Relaxed surfaces of TlTi6S8 (P-3)

Miller indices refer to the conventional cell with roughly a = 9.6 Å, c = 3.4 Å. A slab's termination, or an adsorbate's site, needn't be the most stable one. Unless it was free, the lattice is the bulk crystal's, which may come from another functional.

A (11-20) slab with H added as an adsorbate (1 H, 32 S, 24 Ti and 4 Tl atoms), relaxed in RPBE with the first 39 atoms held:
61
Lattice="6.8964 0 0 0 16.7015 0 0 0 24.3426" pbc="T T F"
S 0.835 11.06 5.961
S 4.285 11.06 5.968
Tl 4.241 0.456 6.673
Ti 2.549 9.576 7.008
Ti 6.011 9.558 7.003
S 4.266 7.83 7.143
S 0.838 7.826 7.186
S 4.311 3.387 7.327
Ti 2.563 12.407 7.286
Ti 6.014 12.404 7.287
S 0.874 3.335 7.356
S 0.842 14.034 7.945
S 4.293 14.019 7.979
Ti 0.971 5.539 8.132
Ti 4.196 5.574 8.142
S 2.556 10.797 9.041
S 6 10.79 9.035
Ti 2.588 3.087 9.134
Ti 6.047 3.09 9.119
S 2.577 0.462 9.324
S 6.036 0.461 9.295
S 6.029 5.487 9.695
S 2.581 5.457 9.824
Ti 0.834 12.414 9.792
Ti 4.297 12.4 9.824
Ti 0.842 15.591 10.135
Ti 4.316 15.601 10.168
Tl 0.003 8.317 10.864
S 2.577 13.9 10.879
S 6.021 13.895 10.888
S 0.871 2.801 10.964
S 4.324 2.806 10.955
Tl 3.446 8.385 10.979
Ti 2.606 1.11 11.707
Ti 6.028 1.101 11.674
Ti 6.047 4.302 12.019
S 0.867 11.244 12.018
Ti 2.614 4.288 12.051
S 4.316 11.215 12.147
S 0.871 16.249 12.516
S 4.309 16.246 12.544
Ti 0.862 13.646 12.695
Ti 4.295 13.601 12.735
S 0.891 5.892 12.8
S 4.344 5.895 12.804
Ti 2.429 11.201 13.765
Ti 6.2 11.171 13.759
S 2.603 2.653 13.889
S 6.05 2.669 13.855
S 2.572 13.435 14.471
S 6.033 13.392 14.494
Ti 0.882 4.28 14.553
Ti 4.327 4.28 14.554
S 2.618 8.813 14.561
S 6.054 8.805 14.583
Ti 0.891 7.112 14.831
Ti 4.328 7.121 14.831
H 0.865 11.049 14.756
Tl 6.104 16.279 15.197
S 2.605 5.61 15.879
S 6.056 5.607 15.875

A (11-20) slab (32 S, 24 Ti and 4 Tl atoms), relaxed in RPBE with the first 39 atoms held:
60
Lattice="6.8964 0 0 0 16.7015 0 0 0 24.3426" pbc="T T F"
S 0.835 11.06 5.961
S 4.285 11.06 5.968
Tl 4.241 0.456 6.673
Ti 2.549 9.576 7.008
Ti 6.011 9.558 7.003
S 4.266 7.83 7.143
S 0.838 7.826 7.186
S 4.311 3.387 7.327
Ti 2.563 12.407 7.286
Ti 6.014 12.404 7.287
S 0.874 3.335 7.356
S 0.842 14.034 7.945
S 4.293 14.019 7.979
Ti 0.971 5.539 8.132
Ti 4.196 5.574 8.142
S 2.556 10.797 9.041
S 6 10.79 9.035
Ti 2.588 3.087 9.134
Ti 6.047 3.09 9.119
S 2.577 0.462 9.324
S 6.036 0.461 9.295
S 6.029 5.487 9.695
S 2.581 5.457 9.824
Ti 0.834 12.414 9.792
Ti 4.297 12.4 9.824
Ti 0.842 15.591 10.135
Ti 4.316 15.601 10.168
Tl 0.003 8.317 10.864
S 2.577 13.9 10.879
S 6.021 13.895 10.888
S 0.871 2.801 10.964
S 4.324 2.806 10.955
Tl 3.446 8.385 10.979
Ti 2.606 1.11 11.707
Ti 6.028 1.101 11.674
Ti 6.047 4.302 12.019
S 0.867 11.244 12.018
Ti 2.614 4.288 12.051
S 4.316 11.215 12.147
S 0.871 16.242 12.519
S 4.309 16.241 12.548
Ti 0.861 13.612 12.715
Ti 4.296 13.611 12.728
S 0.892 5.903 12.8
S 4.346 5.91 12.809
Ti 6.144 11.134 13.699
Ti 2.481 11.167 13.708
S 2.603 2.668 13.898
S 6.055 2.683 13.866
S 6.032 13.32 14.518
S 2.575 13.369 14.491
Ti 0.886 4.297 14.56
Ti 4.33 4.295 14.559
S 2.608 8.878 14.651
S 6.082 8.874 14.688
Ti 0.899 7.126 14.831
Ti 4.335 7.15 14.835
Tl 6.107 16.251 15.173
S 2.617 5.646 15.881
S 6.057 5.645 15.873
